Relaxed point defects in Pr2O3 (Ia-3)

Each is one defect in a periodic cell, named by the atoms that it adds and removes. Nearby atoms may have rearranged, and its site needn't be the most stable one. Unless it was free, the lattice is the bulk crystal's, which may come from another functional.

One O vacancy (O47Pr32, charge +2), loosely relaxed in r2SCAN:
79
Lattice="0 0 -11.2639 0 11.2639 0 11.2639 0 0" pbc="T T T"
Pr 8.455 0.33 -11.261
Pr 5.629 2.81 -10.9
Pr 11.26 8.448 -10.929
O 7.29 4.26 -10.025
O 1.687 7.006 -10.014
O 9.59 9.899 -10.016
O 10.052 1.683 -9.892
O 1.205 3.961 -9.905
O 6.868 7.326 -9.901
O 4.431 9.531 -9.935
O 3.981 1.345 -9.839
O 7.01 1.221 -9.58
O 4.218 4.392 -9.578
O 9.897 6.862 -9.592
O 1.384 10.038 -9.591
Pr 2.653 2.901 -8.569
Pr 5.374 11.073 -8.598
Pr 8.469 2.81 -8.465
Pr 5.948 5.65 -8.462
Pr 2.793 8.451 -8.452
Pr 0.313 5.676 -8.438
Pr 8.476 8.427 -8.443
Pr 10.94 11.254 -8.45
O 1.462 1.239 -7.291
O 9.882 4.405 -7.302
O 4.26 6.914 -7.311
O 7.034 10.008 -7.32
O 6.771 3.865 -7.024
O 1.238 7.329 -7.002
O 10.046 9.58 -6.996
O 9.623 1.378 -6.871
O 1.695 4.266 -6.882
O 7.3 6.974 -6.871
O 4.019 10.038 -6.913
Pr 5.654 8.457 -5.966
Pr 0.007 2.82 -5.946
Pr 2.697 0.224 -5.556
Pr 8.456 5.296 -5.633
Pr 2.825 5.986 -5.628
Pr 8.477 10.93 -5.632
Pr 11.237 8.421 -5.284
Pr 5.735 2.913 -5.175
O 7.342 1.388 -4.386
O 3.964 4.277 -4.395
O 9.565 6.98 -4.409
O 1.659 9.873 -4.383
O 10.024 3.949 -4.261
O 4.391 7.339 -4.261
O 6.881 9.602 -4.274
O 4.279 1.238 -4.156
O 1.215 1.644 -4.235
O 1.368 6.864 -3.951
O 9.901 10.02 -3.95
O 6.985 4.366 -3.939
Pr 2.816 2.816 -2.833
Pr 8.478 2.801 -2.778
Pr 10.926 5.633 -2.811
Pr 5.272 5.651 -2.804
Pr 2.804 8.431 -2.793
Pr 8.449 8.447 -2.822
Pr 0.309 11.248 -2.778
Pr 5.976 11.262 -2.835
O 9.904 1.233 -1.664
O 1.383 4.382 -1.701
O 7.001 6.855 -1.697
O 4.258 10.047 -1.704
O 6.853 1.68 -1.365
O 4.387 3.934 -1.367
O 10.027 7.318 -1.373
O 1.249 9.6 -1.346
O 7.315 9.905 -1.255
O 1.718 1.376 -1.217
O 9.589 4.262 -1.231
O 3.949 6.994 -1.248
Pr 11.251 2.815 -0.364
Pr 5.659 8.429 -0.386
Pr 2.813 5.316 -0.035
Pr 8.446 5.967 -0.005
Pr 2.813 10.928 -0.006

One O vacancy (O47Pr32, charge +1, atomic moments summing to 0.3 μB), relaxed in r2SCAN:
79
Lattice="0 0 -11.2639 0 11.2639 0 11.2639 0 0" pbc="T T T"
Pr 5.629 2.81 -10.911
Pr 11.259 8.449 -10.926
O 7.304 4.254 -10.023
O 1.684 7.003 -10.026
O 9.586 9.899 -10.021
O 3.958 1.354 -9.944
O 10.04 1.684 -9.893
O 1.223 3.954 -9.901
O 6.865 7.315 -9.898
O 4.408 9.554 -9.914
O 7.004 1.22 -9.584
O 4.24 4.396 -9.59
O 9.897 6.864 -9.589
O 1.375 10.031 -9.584
Pr 2.715 2.866 -8.538
Pr 5.342 11.156 -8.535
Pr 8.453 2.807 -8.446
Pr 5.965 5.633 -8.449
Pr 0.329 5.657 -8.442
Pr 2.805 8.444 -8.447
Pr 8.459 8.434 -8.448
Pr 10.933 11.259 -8.449
O 1.435 1.233 -7.303
O 9.895 4.398 -7.315
O 4.264 6.884 -7.313
O 7.015 10.017 -7.324
O 6.848 3.929 -6.992
O 1.233 7.322 -7.001
O 10.036 9.579 -7.001
O 9.61 1.369 -6.866
O 1.69 4.265 -6.882
O 7.31 6.991 -6.867
O 3.977 9.958 -6.892
Pr 0.007 2.819 -5.965
Pr 5.64 8.453 -5.973
Pr 2.75 0.267 -5.578
Pr 8.458 5.291 -5.639
Pr 2.821 5.978 -5.634
Pr 8.461 10.924 -5.636
Pr 11.246 8.432 -5.288
Pr 5.7 2.874 -5.219
O 7.332 1.382 -4.39
O 3.962 4.27 -4.394
O 9.573 6.992 -4.402
O 1.675 9.886 -4.395
O 1.225 1.66 -4.252
O 10.031 3.946 -4.264
O 4.396 7.324 -4.263
O 6.875 9.592 -4.27
O 4.274 1.238 -4.055
O 9.899 10.026 -3.951
O 6.993 4.385 -3.949
O 1.368 6.865 -3.95
Pr 5.976 0 -2.829
Pr 2.817 2.814 -2.824
Pr 8.462 2.812 -2.799
Pr 5.282 5.641 -2.808
Pr 10.922 5.632 -2.815
Pr 2.814 8.436 -2.806
Pr 8.449 8.448 -2.819
Pr 0.325 11.258 -2.796
O 9.901 1.237 -1.678
O 1.374 4.39 -1.694
O 7.001 6.862 -1.687
O 4.262 10.038 -1.696
O 6.861 1.683 -1.369
O 4.392 3.939 -1.37
O 10.027 7.315 -1.37
O 1.241 9.588 -1.362
O 1.702 1.371 -1.227
O 9.585 4.262 -1.232
O 3.95 6.999 -1.242
O 7.318 9.901 -1.245
Pr 11.256 2.812 -0.356
Pr 5.648 8.44 -0.363
Pr 8.453 0.336 0
Pr 2.817 5.305 -0.022
Pr 8.445 5.969 0
Pr 2.812 10.922 -0.005

One Pr vacancy (O48Pr31, charge -3), relaxed in r2SCAN:
79
Lattice="0 0 -11.2639 0 11.2639 0 11.2639 0 0" pbc="T T T"
Pr 8.45 0.35 -11.255
Pr 2.84 10.932 -11.259
Pr 2.775 5.275 -11.222
Pr 8.483 5.971 -11.244
Pr 5.591 2.859 -10.909
Pr 0.012 8.443 -10.913
O 4.199 1.194 -10.28
O 0.982 4.196 -10.071
O 9.563 9.875 -10.05
O 7.395 4.28 -10.013
O 1.699 7.044 -10.025
O 10.035 1.667 -9.906
O 6.895 7.324 -9.902
O 4.387 9.501 -9.913
O 4.44 4.648 -9.828
O 7.05 1.239 -9.568
O 9.907 6.882 -9.562
O 1.361 10.029 -9.594
Pr 5.283 0.041 -8.49
Pr 5.966 5.627 -8.469
Pr 10.936 0.003 -8.428
Pr 8.451 2.814 -8.448
Pr 0.356 5.588 -8.405
Pr 2.819 8.446 -8.449
Pr 8.452 8.447 -8.448
O 9.852 4.39 -7.329
O 4.278 6.865 -7.302
O 6.996 10.01 -7.335
O 1.2 0.98 -7.068
O 6.867 3.963 -6.991
O 1.252 7.393 -6.984
O 10.007 9.571 -6.994
O 9.508 1.35 -6.881
O 3.938 9.848 -6.873
O 4.657 1.434 -6.826
O 7.338 7.02 -6.846
O 1.441 4.436 -6.616
Pr 0.049 2.771 -5.986
Pr 5.626 8.453 -5.982
Pr 2.867 0.354 -5.674
Pr 8.417 10.922 -5.652
Pr 8.453 5.281 -5.642
Pr 2.798 5.962 -5.636
Pr 5.628 2.794 -5.299
Pr 0.023 8.481 -5.291
O 7.328 1.363 -4.373
O 3.963 4.273 -4.399
O 9.584 7.012 -4.409
O 1.709 9.902 -4.382
O 10.012 3.924 -4.274
O 1.245 1.695 -4.218
O 4.422 7.332 -4.244
O 6.859 9.584 -4.249
O 9.887 10.04 -3.954
O 4.285 1.25 -3.868
O 7.021 4.417 -3.928
O 1.364 6.891 -3.938
Pr 10.925 5.608 -2.852
Pr 0.356 0.009 -2.819
Pr 5.977 0.02 -2.783
Pr 2.818 2.816 -2.816
Pr 8.451 2.815 -2.815
Pr 5.283 5.621 -2.811
Pr 2.82 8.448 -2.817
Pr 8.452 8.447 -2.815
O 1.353 4.382 -1.763
O 9.881 1.212 -1.705
O 7.015 6.855 -1.678
O 4.275 10.005 -1.693
O 6.888 1.705 -1.36
O 4.393 3.933 -1.414
O 10.044 7.308 -1.382
O 1.218 9.561 -1.388
O 9.575 4.268 -1.258
O 3.929 6.992 -1.251
O 1.678 1.358 -1.233
O 7.318 9.882 -1.223
Pr 0.011 2.834 -0.335
Pr 5.615 8.413 -0.342

One Pr vacancy (O48Pr31, charge -2, atomic moments summing to 0.9 μB), relaxed in r2SCAN:
79
Lattice="0 0 -11.2639 0 11.2639 0 11.2639 0 0" pbc="T T T"
Pr 8.448 0.344 -11.254
Pr 8.477 5.973 -11.251
Pr 2.826 10.922 -11.262
Pr 2.788 5.287 -11.237
Pr 5.607 2.847 -10.921
Pr 0.012 8.441 -10.919
O 4.193 1.195 -10.261
O 1.003 4.192 -10.069
O 7.38 4.275 -10.014
O 1.703 7.042 -10.027
O 9.57 9.876 -10.048
O 10.037 1.675 -9.907
O 6.891 7.32 -9.899
O 4.387 9.514 -9.909
O 4.436 4.625 -9.821
O 7.048 1.235 -9.565
O 9.906 6.881 -9.568
O 1.36 10.03 -9.586
Pr 5.294 0.025 -8.48
Pr 5.975 5.63 -8.455
Pr 10.928 0.001 -8.442
Pr 8.451 2.814 -8.448
Pr 0.344 5.604 -8.416
Pr 2.819 8.447 -8.449
Pr 8.451 8.447 -8.448
O 9.854 4.394 -7.332
O 4.278 6.864 -7.31
O 6.997 10.012 -7.329
O 1.202 1.004 -7.075
O 6.865 3.955 -6.99
O 1.251 7.379 -6.989
O 10.01 9.575 -6.998
O 9.522 1.354 -6.881
O 3.935 9.851 -6.869
O 4.637 1.437 -6.827
O 7.331 7.018 -6.848
O 1.447 4.434 -6.637
Pr 0.032 2.784 -5.976
Pr 5.627 8.454 -5.977
Pr 2.852 0.343 -5.659
Pr 8.455 5.287 -5.642
Pr 2.812 5.972 -5.634
Pr 8.424 10.92 -5.644
Pr 5.632 2.809 -5.288
Pr 0.014 8.474 -5.29
O 7.324 1.365 -4.376
O 3.956 4.274 -4.4
O 9.583 7.009 -4.405
O 1.703 9.9 -4.383
O 10.014 3.931 -4.271
O 6.863 9.583 -4.253
O 1.241 1.699 -4.221
O 4.42 7.325 -4.245
O 9.891 10.036 -3.954
O 4.282 1.249 -3.882
O 7.021 4.416 -3.934
O 1.367 6.888 -3.943
Pr 0.35 0.01 -2.822
Pr 5.981 0.011 -2.789
Pr 2.818 2.815 -2.817
Pr 8.451 2.815 -2.815
Pr 5.29 5.621 -2.808
Pr 10.923 5.618 -2.844
Pr 2.821 8.448 -2.816
Pr 8.451 8.448 -2.816
O 9.882 1.214 -1.698
O 1.358 4.382 -1.749
O 7.013 6.859 -1.678
O 4.272 10.008 -1.689
O 6.887 1.698 -1.361
O 4.396 3.93 -1.411
O 10.04 7.31 -1.379
O 1.219 9.568 -1.388
O 9.58 4.265 -1.255
O 1.684 1.357 -1.232
O 3.935 6.993 -1.25
O 7.319 9.885 -1.226
Pr 0.007 2.82 -0.344
Pr 5.623 8.419 -0.344

One interstitial O atom (O49Pr32, charge -2), relaxed in r2SCAN:
81
Lattice="0 0 -11.2639 0 11.2639 0 11.2639 0 0" pbc="T T T"
Pr 8.432 0.356 -11.26
Pr 2.82 5.302 -11.261
Pr 2.673 11.039 -11.126
Pr 5.651 2.835 -10.933
Pr 0.006 8.427 -10.907
O 4.124 1.346 -10.06
O 9.586 9.913 -10.06
O 1.304 1.301 -9.963
O 7.308 4.288 -10.013
O 1.705 6.994 -10.027
O 9.837 1.762 -9.936
O 1.208 4.118 -9.917
O 6.85 7.332 -9.894
O 4.378 9.586 -9.882
O 6.998 1.236 -9.561
O 4.252 4.379 -9.621
O 9.886 6.871 -9.584
O 1.33 9.832 -9.503
Pr 11.041 0.133 -8.594
Pr 2.657 2.65 -8.614
Pr 5.949 5.631 -8.461
Pr 8.477 8.476 -8.452
Pr 5.307 0 -8.446
Pr 8.419 2.821 -8.433
Pr 0.335 5.644 -8.43
Pr 2.835 8.416 -8.444
O 9.877 4.41 -7.299
O 4.28 6.836 -7.278
O 7.017 10.026 -7.309
O 1.35 1.204 -7.146
O 4.382 1.644 -7.018
O 6.839 3.988 -6.988
O 1.257 7.3 -6.976
O 10.033 9.545 -6.996
O 9.591 1.383 -6.89
O 1.656 4.244 -6.886
O 7.328 7.005 -6.873
O 3.969 9.871 -6.851
Pr 0.008 2.816 -5.96
Pr 5.646 8.441 -5.966
Pr 8.491 10.923 -5.667
Pr 2.838 0.33 -5.619
Pr 8.445 5.298 -5.623
Pr 2.808 5.944 -5.632
Pr 5.632 2.803 -5.318
Pr 0.003 8.443 -5.299
O 7.335 1.37 -4.419
O 3.988 4.274 -4.425
O 9.579 6.994 -4.387
O 1.688 9.879 -4.39
O 1.243 1.702 -4.269
O 10.029 3.951 -4.251
O 4.393 7.323 -4.259
O 6.882 9.576 -4.27
O 4.293 1.25 -3.964
O 9.898 10.018 -3.967
O 7.008 4.39 -3.94
O 1.372 6.848 -3.932
Pr 0.36 0.004 -2.837
Pr 2.825 2.83 -2.846
Pr 8.482 2.811 -2.789
Pr 5.301 5.642 -2.822
Pr 10.93 5.593 -2.778
Pr 2.818 8.474 -2.783
Pr 8.457 8.454 -2.809
Pr 5.972 11.261 -2.822
O 9.92 1.203 -1.68
O 1.387 4.373 -1.674
O 6.998 6.876 -1.686
O 4.276 10.029 -1.718
O 1.766 1.326 -1.43
O 6.876 1.681 -1.383
O 4.417 3.965 -1.391
O 10.024 7.297 -1.374
O 1.206 9.587 -1.349
O 9.55 4.269 -1.235
O 3.955 7.013 -1.236
O 7.307 9.892 -1.243
Pr 5.601 8.485 -0.341
Pr 0.141 2.67 -0.227
Pr 8.447 5.968 -0.002

One interstitial O atom (O49Pr32, charge -1, atomic moments summing to 0.9 μB), loosely relaxed in r2SCAN:
81
Lattice="0 0 -11.2639 0 11.2639 0 11.2639 0 0" pbc="T T T"
Pr 8.447 5.968 -11.262
Pr 2.757 11.01 -11.211
Pr 5.651 2.835 -10.933
Pr 11.261 8.438 -10.918
O 4.11 1.345 -10.054
O 7.307 4.289 -10.014
O 1.691 7.004 -10.027
O 9.591 9.914 -10.049
O 1.316 1.239 -9.935
O 9.863 1.753 -9.925
O 1.214 4.034 -9.918
O 6.859 7.329 -9.895
O 4.38 9.583 -9.892
O 7.001 1.24 -9.564
O 4.247 4.378 -9.609
O 9.892 6.872 -9.586
O 1.361 9.931 -9.527
Pr 2.717 2.674 -8.555
Pr 10.943 0.111 -8.525
Pr 5.951 5.633 -8.459
Pr 8.415 2.832 -8.431
Pr 0.34 5.633 -8.439
Pr 2.843 8.423 -8.437
Pr 8.467 8.463 -8.448
Pr 5.315 11.258 -8.447
O 9.886 4.413 -7.301
O 4.271 6.853 -7.296
O 7.019 10.023 -7.306
O 1.347 1.199 -7.17
O 4.389 1.643 -7.014
O 6.84 3.989 -6.989
O 1.25 7.298 -6.99
O 10.04 9.565 -7.005
O 9.579 1.389 -6.879
O 1.666 4.242 -6.887
O 7.324 7.006 -6.87
O 3.962 9.873 -6.859
Pr 0.007 2.819 -5.956
Pr 5.645 8.445 -5.963
Pr 8.478 10.923 -5.652
Pr 2.835 0.326 -5.615
Pr 8.446 5.301 -5.624
Pr 2.813 5.948 -5.634
Pr 5.634 2.806 -5.312
Pr 0.005 8.443 -5.301
O 7.335 1.371 -4.414
O 3.98 4.273 -4.42
O 9.583 6.998 -4.39
O 1.687 9.876 -4.389
O 1.242 1.696 -4.267
O 10.031 3.953 -4.252
O 4.396 7.318 -4.26
O 6.882 9.576 -4.267
O 4.288 1.25 -3.958
O 9.902 10.019 -3.966
O 7.009 4.392 -3.941
O 1.371 6.846 -3.94
Pr 5.975 -0.001 -2.825
Pr 2.824 2.835 -2.847
Pr 8.468 2.811 -2.804
Pr 5.303 5.638 -2.821
Pr 10.93 5.607 -2.79
Pr 2.819 8.459 -2.793
Pr 8.457 8.451 -2.813
Pr 0.356 11.262 -2.839
O 9.911 1.207 -1.682
O 1.375 4.378 -1.671
O 7.005 6.871 -1.684
O 4.277 10.025 -1.72
O 1.74 1.354 -1.388
O 6.875 1.683 -1.383
O 4.403 3.965 -1.385
O 10.033 7.305 -1.365
O 1.219 9.592 -1.351
O 9.575 4.251 -1.22
O 3.954 7.004 -1.234
O 7.309 9.89 -1.242
Pr 0.066 2.714 -0.293
Pr 5.611 8.469 -0.343
Pr 8.424 0.352 0
Pr 2.821 5.297 -0.001

One interstitial Pr atom (O48Pr33, charge +3), loosely relaxed in r2SCAN:
81
Lattice="0 0 -11.2639 0 11.2639 0 11.2639 0 0" pbc="T T T"
Pr 5.651 2.819 -10.941
Pr 11.247 8.445 -10.936
O 7.35 4.236 -10.058
O 1.657 6.998 -10.042
O 9.563 9.894 -9.963
O 3.799 1.442 -9.918
O 10.224 1.656 -9.906
O 6.876 7.301 -9.918
O 4.404 9.573 -9.95
Pr 1.469 1.465 -9.797
O 1.349 3.795 -9.817
O 7.001 1.223 -9.612
O 4.339 4.468 -9.623
O 9.902 6.866 -9.595
O 1.363 10.22 -9.607
Pr 6.029 5.662 -8.466
Pr 2.822 8.438 -8.458
Pr 8.441 2.805 -8.446
Pr 0.326 5.649 -8.447
Pr 8.389 8.398 -8.447
Pr 5.294 11.237 -8.448
Pr 10.724 11.049 -8.274
Pr 3.248 3.241 -8.022
O 1.453 1.349 -7.468
O 4.234 6.833 -7.356
O 9.89 4.373 -7.336
O 6.974 10.02 -7.318
O 6.837 3.905 -7.034
O 1.208 7.347 -7.028
O 9.576 1.314 -6.865
O 4.48 1.643 -6.931
O 7.285 6.987 -6.868
O 9.918 9.469 -6.917
O 3.933 9.887 -6.891
O 1.648 4.334 -6.794
Pr 11.242 2.812 -5.978
Pr 5.617 8.436 -5.974
Pr 8.437 5.29 -5.652
Pr 2.827 0.327 -5.615
Pr 2.8 6.026 -5.6
Pr 8.393 10.886 -5.583
Pr 11.252 8.435 -5.263
Pr 5.665 2.795 -5.235
O 7.305 1.345 -4.392
O 3.907 4.229 -4.431
O 9.564 6.993 -4.411
O 1.681 9.899 -4.398
O 1.226 1.651 -4.266
O 10.023 3.943 -4.296
O 4.4 7.276 -4.278
O 6.858 9.561 -4.271
O 6.989 4.396 -3.984
O 1.348 6.873 -3.961
O 4.239 1.207 -3.912
O 9.901 10.034 -3.915
Pr 8.401 2.816 -2.881
Pr 10.89 5.68 -2.875
Pr 2.822 8.383 -2.867
Pr 2.805 2.82 -2.828
Pr 5.291 5.61 -2.829
Pr 8.438 8.436 -2.829
Pr 0.333 11.245 -2.817
Pr 6.004 11.247 -2.832
O 4.352 9.911 -1.796
O 9.898 1.299 -1.705
O 1.316 4.401 -1.687
O 6.994 6.854 -1.704
O 6.87 1.674 -1.367
O 4.375 3.924 -1.379
O 9.471 4.347 -1.353
O 10.037 7.35 -1.369
O 1.303 9.558 -1.372
O 3.945 6.968 -1.244
O 7.352 9.895 -1.229
O 1.664 1.36 -1.043
Pr 11.051 2.99 -0.549
Pr 5.683 8.386 -0.378
Pr 2.994 10.717 -0.219
Pr 8.45 0.328 -0.021
Pr 2.819 5.285 -0.025
Pr 8.435 6 -0.019

One interstitial Pr atom (O48Pr33, charge +2, atomic moments summing to 0.5 μB), loosely relaxed in r2SCAN:
81
Lattice="0 0 -11.2639 0 11.2639 0 11.2639 0 0" pbc="T T T"
Pr 5.653 2.822 -10.942
Pr 11.243 8.45 -10.939
O 3.87 1.394 -9.992
O 7.354 4.233 -10.041
O 1.653 7.02 -10.048
O 4.404 9.568 -9.956
O 9.552 9.883 -9.975
O 10.245 1.656 -9.905
O 1.276 3.864 -9.868
O 6.854 7.279 -9.901
Pr 1.543 1.537 -9.726
O 4.328 4.473 -9.665
O 7.023 1.216 -9.616
O 9.895 6.865 -9.596
O 1.363 10.241 -9.61
Pr 8.467 2.8 -8.454
Pr 2.815 8.464 -8.463
Pr 5.302 11.235 -8.46
Pr 0.325 5.649 -8.445
Pr 5.988 5.61 -8.413
Pr 8.378 8.384 -8.448
Pr 10.725 11.055 -8.291
Pr 3.261 3.257 -8.004
O 1.399 1.271 -7.398
O 4.249 6.928 -7.372
O 9.905 4.372 -7.336
O 6.982 10.016 -7.321
O 6.932 3.89 -7.019
O 1.226 7.348 -7.031
O 9.57 1.309 -6.865
O 4.484 1.598 -6.942
O 7.283 6.98 -6.857
O 9.92 9.465 -6.924
O 3.933 9.901 -6.892
O 1.601 4.323 -6.787
Pr 11.24 2.8 -5.968
Pr 5.615 8.448 -5.981
Pr 8.45 5.284 -5.655
Pr 2.852 5.982 -5.653
Pr 2.827 0.324 -5.616
Pr 8.389 10.896 -5.587
Pr 5.614 2.847 -5.278
Pr -0.001 8.422 -5.274
O 7.285 1.361 -4.413
O 9.57 6.998 -4.406
O 1.677 9.892 -4.399
O 10.019 3.941 -4.288
O 3.893 4.244 -4.337
O 4.412 7.273 -4.286
O 6.862 9.569 -4.265
O 1.219 1.647 -4.245
O 6.981 4.407 -3.987
O 1.364 6.851 -3.984
O 4.238 1.223 -3.913
O 9.901 10.035 -3.921
Pr 8.387 2.817 -2.891
Pr 10.9 5.676 -2.879
Pr 2.822 8.372 -2.882
Pr 2.801 2.812 -2.802
Pr 5.285 5.608 -2.816
Pr 8.44 8.438 -2.826
Pr 0.33 11.24 -2.812
Pr 5.994 11.259 -2.844
O 4.346 9.913 -1.801
O 9.888 1.29 -1.716
O 1.311 4.403 -1.693
O 6.999 6.858 -1.694
O 6.87 1.672 -1.373
O 4.374 3.925 -1.363
O 9.467 4.342 -1.35
O 10.038 7.344 -1.369
O 1.294 9.547 -1.383
O 3.942 6.977 -1.248
O 7.347 9.896 -1.227
O 1.662 1.361 -1.023
Pr 11.058 2.977 -0.545
Pr 5.679 8.382 -0.367
Pr 2.978 10.72 -0.213
Pr 8.455 0.325 -0.024
Pr 2.807 5.295 -0.025
Pr 8.423 5.991 -0.006

O in place of one Pr atom (O49Pr31, charge +1, atomic moments summing to 1.7 μB), loosely relaxed in r2SCAN:
80
Lattice="0 0 -11.2639 0 11.2639 0 11.2639 0 0" pbc="T T T"
Pr 8.414 0.367 -11.241
Pr 11.219 8.478 -10.96
Pr 5.628 2.888 -10.896
O 4.107 1.247 -10.185
O 7.387 4.278 -9.991
O 1.581 6.949 -10.025
O 9.556 9.911 -10.05
O 10.052 1.717 -9.856
O 6.853 7.336 -9.908
O 4.353 9.541 -9.904
O 4.411 4.596 -9.771
O 9.833 6.914 -9.609
O 1.342 9.993 -9.59
O 7.016 1.25 -9.543
O 1.344 3.856 -9.532
Pr 5.259 0.016 -8.461
Pr 2.82 8.448 -8.455
Pr 8.379 8.504 -8.469
Pr 8.427 2.817 -8.425
O 2.082 3.368 -8.445
Pr 5.98 5.64 -8.442
Pr 0.177 5.845 -8.43
Pr 10.924 11.238 -8.435
O 1.801 4.123 -7.295
O 9.968 4.396 -7.275
O 4.263 6.882 -7.301
O 6.964 10.044 -7.316
O 1.235 1.076 -7.136
O 6.888 3.974 -6.966
O 1.208 7.235 -6.963
O 10.007 9.545 -7
O 4.556 1.525 -6.869
O 7.346 7.031 -6.85
O 3.901 9.856 -6.878
O 9.555 1.365 -6.824
Pr 11.226 2.713 -5.994
Pr 5.633 8.47 -5.988
Pr 2.811 0.355 -5.648
Pr 8.464 5.304 -5.609
Pr 2.893 6.015 -5.602
Pr 8.414 10.916 -5.623
Pr 5.643 2.839 -5.269
Pr 11.241 8.46 -5.266
O 7.323 1.377 -4.377
O 3.891 4.264 -4.418
O 9.59 7.001 -4.367
O 1.668 9.901 -4.39
O 10.051 3.939 -4.26
O 4.358 7.287 -4.307
O 1.224 1.725 -4.234
O 6.838 9.591 -4.249
O 4.259 1.27 -3.916
O 7.006 4.416 -3.929
O 1.38 6.847 -3.948
O 9.879 10.036 -3.945
Pr 0.337 0.007 -2.835
Pr 5.966 0.034 -2.796
Pr 2.808 2.815 -2.777
Pr 8.447 2.828 -2.814
Pr 5.288 5.637 -2.826
Pr 10.935 5.615 -2.786
Pr 2.805 8.472 -2.834
Pr 8.431 8.453 -2.81
O 6.969 6.878 -1.696
O 4.249 10.025 -1.696
O 9.917 1.261 -1.641
O 1.348 4.377 -1.522
O 6.882 1.723 -1.358
O 4.41 3.973 -1.412
O 10.01 7.303 -1.377
O 1.217 9.567 -1.396
O 3.935 7.017 -1.254
O 1.657 1.344 -1.229
O 9.59 4.252 -1.214
O 7.311 9.92 -1.226
Pr 11.222 2.735 -0.364
Pr 5.629 8.465 -0.348
Pr 2.909 5.363 -0.005
Pr 8.408 5.981 -0.021
Pr 2.785 10.891 -0.01

O in place of one Pr atom (O49Pr31, charge -1), loosely relaxed in r2SCAN:
80
Lattice="0 0 -11.2639 0 11.2639 0 11.2639 0 0" pbc="T T T"
Pr 8.434 0.37 -11.234
Pr 2.877 5.356 -11.225
Pr 11.235 8.491 -10.97
Pr 5.608 2.868 -10.908
O 4.211 1.192 -10.317
O 9.558 9.902 -10.051
O 7.413 4.287 -9.987
O 1.584 6.998 -10.032
O 10.056 1.695 -9.857
O 6.872 7.328 -9.911
O 4.355 9.49 -9.91
O 4.471 4.662 -9.828
O 1.21 4.001 -9.622
O 9.842 6.92 -9.619
O 1.351 10.019 -9.605
O 7.054 1.259 -9.54
Pr 5.256 0.066 -8.492
Pr 5.984 5.636 -8.451
Pr 2.815 8.461 -8.466
Pr 8.387 8.5 -8.472
Pr 8.437 2.83 -8.422
O 1.597 3.284 -8.36
Pr 0.193 5.825 -8.413
Pr 10.942 11.236 -8.42
O 9.928 4.417 -7.281
O 4.267 6.879 -7.306
O 6.969 10.035 -7.334
O 1.733 4.236 -7.201
O 1.182 0.9 -6.998
O 6.885 3.977 -6.963
O 1.212 7.298 -6.96
O 9.994 9.543 -6.996
O 3.905 9.836 -6.886
O 4.65 1.427 -6.802
O 9.547 1.379 -6.828
O 7.35 7.041 -6.843
Pr 0.037 2.72 -6.036
Pr 5.627 8.472 -5.995
Pr 2.885 0.338 -5.64
Pr 8.458 5.298 -5.614
Pr 2.872 5.979 -5.647
Pr 8.401 10.931 -5.639
Pr 5.625 2.792 -5.294
Pr 11.262 8.488 -5.268
O 7.327 1.369 -4.363
O 3.891 4.263 -4.429
O 9.601 7.014 -4.378
O 1.698 9.895 -4.368
O 10.069 3.937 -4.277
O 4.354 7.272 -4.321
O 6.835 9.592 -4.251
O 1.236 1.75 -4.222
O 1.381 6.835 -3.966
O 9.877 10.054 -3.95
O 7.027 4.417 -3.912
O 4.269 1.285 -3.822
Pr 0.351 0.024 -2.838
Pr 5.973 0.037 -2.768
Pr 2.809 2.823 -2.773
Pr 8.466 2.82 -2.82
Pr 5.286 5.62 -2.832
Pr 10.942 5.614 -2.803
Pr 2.807 8.45 -2.825
Pr 8.434 8.461 -2.818
O 6.981 6.871 -1.704
O 4.262 9.995 -1.707
O 9.931 1.262 -1.637
O 1.338 4.394 -1.535
O 6.911 1.725 -1.357
O 4.401 3.976 -1.417
O 10.014 7.306 -1.39
O 1.21 9.564 -1.418
O 3.936 6.996 -1.255
O 1.645 1.36 -1.226
O 9.597 4.256 -1.224
O 7.319 9.905 -1.21
Pr 11.241 2.768 -0.321
Pr 5.618 8.439 -0.347
Pr 8.42 5.977 -0.018
Pr 2.838 10.93 -0.008
